Relaxed structures from a DFT study of TiN (Fm-3m); in biaxial tension in (100)

They can include metastable forms, forms that only their symmetry keeps from distorting, and reference structures, such as a clean host or a free molecule. Many lattices were held, and may come from another functional.

The crystal (TiN), relaxed in r2SCAN with its biaxial tensile strain held at 0.8% and its other strains free:
{"group": "I4/mmm", "cell": {"a": 3.016, "c": 4.217}, "sites": [["N", "2b", 0, 0, 0.5], ["Ti", "2a", 0, 0, 0]]}

The crystal (TiN), relaxed in r2SCAN with its biaxial tensile strain held at 2% and its other strains free:
{"group": "I4/mmm", "cell": {"a": 3.052, "c": 4.196}, "sites": [["N", "2b", 0, 0, 0.5], ["Ti", "2a", 0, 0, 0]]}

The crystal (TiN), relaxed in r2SCAN with its biaxial tensile strain held at 4% and its other strains free:
{"group": "I4/mmm", "cell": {"a": 3.112, "c": 4.162}, "sites": [["N", "2b", 0, 0, 0.5], ["Ti", "2a", 0, 0, 0]]}

The crystal (TiN), relaxed in r2SCAN with its biaxial tensile strain held at 6% and its other strains free:
{"group": "I4/mmm", "cell": {"a": 3.172, "c": 4.131}, "sites": [["N", "2b", 0, 0, 0.5], ["Ti", "2a", 0, 0, 0]]}

The crystal (TiN), relaxed in r2SCAN with its biaxial tensile strain held at 8% and its other strains free:
{"group": "I4/mmm", "cell": {"a": 3.231, "c": 4.1}, "sites": [["N", "2b", 0, 0, 0.5], ["Ti", "2a", 0, 0, 0]]}

The crystal (TiN), relaxed in r2SCAN with its biaxial tensile strain held at 10% and its other strains free:
{"group": "I4/mmm", "cell": {"a": 3.291, "c": 4.075}, "sites": [["N", "2b", 0, 0, 0.5], ["Ti", "2a", 0, 0, 0]]}

The crystal (TiN), relaxed in r2SCAN with its biaxial tensile strain held at 12% and its other strains free:
{"group": "I4/mmm", "cell": {"a": 3.351, "c": 4.051}, "sites": [["N", "2b", 0, 0, 0.5], ["Ti", "2a", 0, 0, 0]]}

The crystal (TiN), relaxed in r2SCAN with its biaxial tensile strain held at 14% and its other strains free:
{"group": "I4/mmm", "cell": {"a": 3.411, "c": 4.027}, "sites": [["N", "2b", 0, 0, 0.5], ["Ti", "2a", 0, 0, 0]]}

The crystal (TiN), relaxed in r2SCAN with its biaxial tensile strain held at 18% and its other strains free:
{"group": "I4/mmm", "cell": {"a": 3.531, "c": 3.985}, "sites": [["N", "2b", 0, 0, 0.5], ["Ti", "2a", 0, 0, 0]]}

The crystal (TiN), relaxed in r2SCAN with its biaxial tensile strain held at 20% and its other strains free:
{"group": "I4/mmm", "cell": {"a": 3.59, "c": 3.966}, "sites": [["N", "2b", 0, 0, 0.5], ["Ti", "2a", 0, 0, 0]]}

The crystal (TiN), relaxed in r2SCAN with its biaxial tensile strain held at 16% and its other strains free:
{"group": "I4/mmm", "cell": {"a": 3.471, "c": 4.005}, "sites": [["N", "2b", 0, 0, 0.5], ["Ti", "2a", 0, 0, 0]]}

The crystal (TiN), relaxed in PBEsol with its biaxial tensile strain held at 0.8% and its other strains free:
{"group": "I4/mmm", "cell": {"a": 2.996, "c": 4.191}, "sites": [["N", "2b", 0, 0, 0.5], ["Ti", "2a", 0, 0, 0]]}

The crystal (TiN), relaxed in PBEsol with its biaxial tensile strain held at 2% and its other strains free:
{"group": "I4/mmm", "cell": {"a": 3.032, "c": 4.172}, "sites": [["N", "2b", 0, 0, 0.5], ["Ti", "2a", 0, 0, 0]]}

The crystal (TiN), relaxed in PBEsol with its biaxial tensile strain held at 4% and its other strains free:
{"group": "I4/mmm", "cell": {"a": 3.091, "c": 4.14}, "sites": [["N", "2b", 0, 0, 0.5], ["Ti", "2a", 0, 0, 0]]}

The crystal (TiN), relaxed in PBEsol with its biaxial tensile strain held at 6% and its other strains free:
{"group": "I4/mmm", "cell": {"a": 3.151, "c": 4.112}, "sites": [["N", "2b", 0, 0, 0.5], ["Ti", "2a", 0, 0, 0]]}

The crystal (TiN), relaxed in PBEsol with its biaxial tensile strain held at 8% and its other strains free:
{"group": "I4/mmm", "cell": {"a": 3.21, "c": 4.083}, "sites": [["N", "2b", 0, 0, 0.5], ["Ti", "2a", 0, 0, 0]]}

The crystal (TiN), relaxed in PBEsol with its biaxial tensile strain held at 10% and its other strains free:
{"group": "I4/mmm", "cell": {"a": 3.27, "c": 4.059}, "sites": [["N", "2b", 0, 0, 0.5], ["Ti", "2a", 0, 0, 0]]}

The crystal (TiN), relaxed in PBEsol with its biaxial tensile strain held at 12% and its other strains free:
{"group": "I4/mmm", "cell": {"a": 3.329, "c": 4.038}, "sites": [["N", "2b", 0, 0, 0.5], ["Ti", "2a", 0, 0, 0]]}

The crystal (TiN), relaxed in PBEsol with its biaxial tensile strain held at 14% and its other strains free:
{"group": "I4/mmm", "cell": {"a": 3.389, "c": 4.014}, "sites": [["N", "2b", 0, 0, 0.5], ["Ti", "2a", 0, 0, 0]]}

The crystal (TiN), relaxed in PBEsol with its biaxial tensile strain held at 18% and its other strains free:
{"group": "I4/mmm", "cell": {"a": 3.508, "c": 3.972}, "sites": [["N", "2b", 0, 0, 0.5], ["Ti", "2a", 0, 0, 0]]}

The crystal (TiN), relaxed in PBEsol with its biaxial tensile strain held at 20% and its other strains free:
{"group": "I4/mmm", "cell": {"a": 3.567, "c": 3.955}, "sites": [["N", "2b", 0, 0, 0.5], ["Ti", "2a", 0, 0, 0]]}

The crystal (TiN), relaxed in PBEsol with its biaxial tensile strain held at 16% and its other strains free:
{"group": "I4/mmm", "cell": {"a": 3.448, "c": 3.993}, "sites": [["N", "2b", 0, 0, 0.5], ["Ti", "2a", 0, 0, 0]]}

The crystal (TiN), relaxed in RPBE with its biaxial tensile strain held at 0.8% and its other strains free:
{"group": "I4/mmm", "cell": {"a": 3.045, "c": 4.258}, "sites": [["N", "2b", 0, 0, 0.5], ["Ti", "2a", 0, 0, 0]]}

The crystal (TiN), relaxed in RPBE with its biaxial tensile strain held at 2% and its other strains free:
{"group": "I4/mmm", "cell": {"a": 3.082, "c": 4.236}, "sites": [["N", "2b", 0, 0, 0.5], ["Ti", "2a", 0, 0, 0]]}

The crystal (TiN), relaxed in RPBE with its biaxial tensile strain held at 4% and its other strains free:
{"group": "I4/mmm", "cell": {"a": 3.142, "c": 4.2}, "sites": [["N", "2b", 0, 0, 0.5], ["Ti", "2a", 0, 0, 0]]}

The crystal (TiN), relaxed in RPBE with its biaxial tensile strain held at 6% and its other strains free:
{"group": "I4/mmm", "cell": {"a": 3.202, "c": 4.168}, "sites": [["N", "2b", 0, 0, 0.5], ["Ti", "2a", 0, 0, 0]]}

The crystal (TiN), relaxed in RPBE with its biaxial tensile strain held at 8% and its other strains free:
{"group": "I4/mmm", "cell": {"a": 3.263, "c": 4.137}, "sites": [["N", "2b", 0, 0, 0.5], ["Ti", "2a", 0, 0, 0]]}

The crystal (TiN), relaxed in RPBE with its biaxial tensile strain held at 10% and its other strains free:
{"group": "I4/mmm", "cell": {"a": 3.323, "c": 4.111}, "sites": [["N", "2b", 0, 0, 0.5], ["Ti", "2a", 0, 0, 0]]}

The crystal (TiN), relaxed in RPBE with its biaxial tensile strain held at 12% and its other strains free:
{"group": "I4/mmm", "cell": {"a": 3.384, "c": 4.085}, "sites": [["N", "2b", 0, 0, 0.5], ["Ti", "2a", 0, 0, 0]]}

The crystal (TiN), relaxed in RPBE with its biaxial tensile strain held at 14% and its other strains free:
{"group": "I4/mmm", "cell": {"a": 3.444, "c": 4.06}, "sites": [["N", "2b", 0, 0, 0.5], ["Ti", "2a", 0, 0, 0]]}

The crystal (TiN), relaxed in RPBE with its biaxial tensile strain held at 18% and its other strains free:
{"group": "I4/mmm", "cell": {"a": 3.565, "c": 4.017}, "sites": [["N", "2b", 0, 0, 0.5], ["Ti", "2a", 0, 0, 0]]}

The crystal (TiN), relaxed in RPBE with its biaxial tensile strain held at 20% and its other strains free:
{"group": "I4/mmm", "cell": {"a": 3.625, "c": 3.998}, "sites": [["N", "2b", 0, 0, 0.5], ["Ti", "2a", 0, 0, 0]]}

The crystal (TiN), relaxed in RPBE with its biaxial tensile strain held at 16% and its other strains free:
{"group": "I4/mmm", "cell": {"a": 3.505, "c": 4.038}, "sites": [["N", "2b", 0, 0, 0.5], ["Ti", "2a", 0, 0, 0]]}
